Relaxed structures from a DFT study of N on O's site in amorphous In-Ga oxide (In:Ga = 3:1)

They can include metastable forms and reference structures, such as a clean host or a free molecule. Learned potentials proposed many of the starting structures, and made any amorphous part.

A periodic cell (Ga18In54NO107, charge -1), relaxed in HSE06:
180
Lattice="13.272 0 0 0 13.272 0 0 0 13.272" pbc="T T T"
O 5.848 2.413 0.094
O 8.615 7.265 0.103
O 7.947 12.676 0.189
O 5.19 12.935 0.239
O 8.556 4.681 0.339
O 3.256 2.235 0.421
O 11.414 2.646 0.424
O 3.632 5.134 0.446
O 1.119 6.691 0.443
O 9.111 9.785 0.362
O 3.607 10.445 0.738
In 12.223 0.467 0.764
O 5.856 7.232 0.882
Ga 12.704 10.525 0.897
In 9.597 11.7 0.931
In 6.886 0.875 1.153
In 12.752 4.036 1.219
O 11.296 5.552 1.217
Ga 7.383 6.075 1.163
In 12.549 7.326 1.3
O 6.333 10.387 1.285
In 9.637 2.833 1.439
In 4.729 3.652 1.448
O 1.508 3.886 1.65
O 0.394 9.141 1.578
Ga 9.097 8.495 1.682
O 6.429 4.68 2.039
In 4.954 8.921 1.978
O 11.37 11.159 1.963
In 4.255 12.059 1.965
In 2.112 1.841 2.131
In 2.26 5.924 2.122
O 10.757 7.88 2.225
O 0.339 0.72 2.348
O 10.664 1.014 2.389
O 8.008 1.981 2.587
O 8.378 6.802 2.634
O 3.143 7.921 2.6
Ga 10.161 6.014 2.69
O 9.434 4.293 2.942
O 5.959 13.246 2.879
O 8.915 11.984 3.01
O 3.034 0.108 3.092
O 3.824 2.769 3.085
O 0.418 6.574 3.118
O 12.288 3.574 3.158
O 8.244 9.3 3.178
In 7.015 11.043 3.304
In 1.454 8.819 3.531
O 4.914 10.7 3.481
In 7.544 3.87 3.624
O 3.719 5.367 3.567
O 2.097 10.84 3.623
O 5.846 7.992 3.743
In 12.159 1.627 3.781
In 9.071 0.618 3.893
In 10.789 10.977 3.926
In 1.065 12.648 4.046
In 4.867 1.275 4.225
Ga 7.63 7.858 4.228
In 12.847 5.03 4.462
O 10.829 6.144 4.47
O 12.303 12.294 4.555
Ga 3.454 3.913 4.74
In 4.303 7.028 4.684
O 6.045 3.102 4.778
O 0.599 1.258 4.897
O 13.236 9.274 4.939
O 1.556 4.273 5.036
O 10.339 9.351 5.076
In 3.603 11.325 5.06
O 10.651 1.186 5.164
O 7.773 6.153 5.228
O 7.733 0.992 5.399
O 2.534 7.753 5.512
O 3.457 2.255 5.607
O 7.238 11.034 5.624
O 9.018 3.821 5.743
Ga 9.516 5.58 5.709
In 11.688 7.912 5.687
O 9.893 11.89 5.741
O 4.729 13.015 5.698
O 12.213 3.617 6.046
O 7.934 8.604 6.027
O 1.639 11.778 6.054
O 13.052 6.343 6.159
Ga 9.061 10.217 6.209
Ga 11.446 12.855 6.174
O 3.831 5.131 6.272
In 0.909 2.626 6.352
Ga 0.317 10.286 6.45
In 1.839 5.876 6.49
O 4.276 10.05 6.467
In 6.727 12.886 6.482
In 7.245 2.803 6.566
O 5.362 7.457 6.553
In 10.427 2.523 6.81
In 6.199 9.45 6.804
Ga 6.807 6.356 6.86
O 10.3 6.632 7.047
O 12.484 11.585 7.305
In 3.882 1.27 7.426
O 6.426 4.607 7.382
O 12.23 8.986 7.444
O 11.626 0.881 7.501
In 3.141 8.686 7.459
O 5.978 1.422 7.601
In 12.24 5.113 7.739
O 1.716 1.293 7.834
O 0.987 4.229 7.819
Ga 4.644 4.587 7.885
O 1.438 9.897 7.946
O 8.657 2.215 8.076
N 9.503 10.012 8.104
In 1.554 12.4 8.071
O 1.992 7.035 8.207
O 10.807 3.85 8.375
O 7.563 6.95 8.431
Ga 11.375 10.478 8.448
O 3.788 3.113 8.476
In 9.369 7.915 8.485
O 7.137 12.441 8.471
O 3.59 12.665 8.46
O 6 10.074 8.8
In 0.322 8.201 8.91
O 4.779 5.737 9.326
O 12.415 6.477 9.279
In 7.218 1.214 9.413
In 1.896 3.14 9.373
O 3.807 8.512 9.436
In 11.812 0.5 9.476
In 5.238 11.983 9.473
In 8.716 11.456 9.588
O 10.887 11.895 9.656
In 9.474 3.651 9.866
O 12.316 9.577 9.998
O 0.451 12.536 9.96
O 0.065 2.023 10.075
In 3.018 6.654 10.103
In 6.704 6.02 10.177
Ga 5.312 9.115 10.232
O 7.547 3.003 10.428
O 5.573 0.447 10.593
O 9.735 8.305 10.602
O 8.472 13.27 10.598
O 1.977 4.881 10.686
O 8.631 5.447 10.732
O 10.581 1.704 10.757
O 1.087 7.552 10.847
O 2.759 2.244 11.12
In 13.116 5.834 11.139
O 6.447 7.953 11.061
O 11.102 4.515 11.199
O 7.653 10.593 11.211
In 1.341 0.685 11.317
O 4.841 10.7 11.279
In 13.197 11.037 11.341
Ga 11.372 8.63 11.354
In 12.154 2.78 11.697
O 1.774 10.115 11.815
O 2.923 12.806 11.917
Ga 9.404 0.708 11.965
O 5.982 5.223 12.046
O 3.684 7.453 12.029
In 8.179 8.752 11.967
In 4.369 1.122 12.161
O 11.737 7.09 12.296
Ga 3.26 11.07 12.318
In 7.293 3.573 12.36
In 9.953 5.796 12.415
O 0.195 4.299 12.505
In 2.234 3.807 12.611
O 11.949 9.852 12.585
In 1.868 8.268 12.682
In 6.466 11.408 12.727
O 0.273 1.522 12.805
Ga 4.838 6.368 12.905
O 10.641 12.97 12.897
O 8.594 1.97 13.053
O 0.073 11.997 13.268
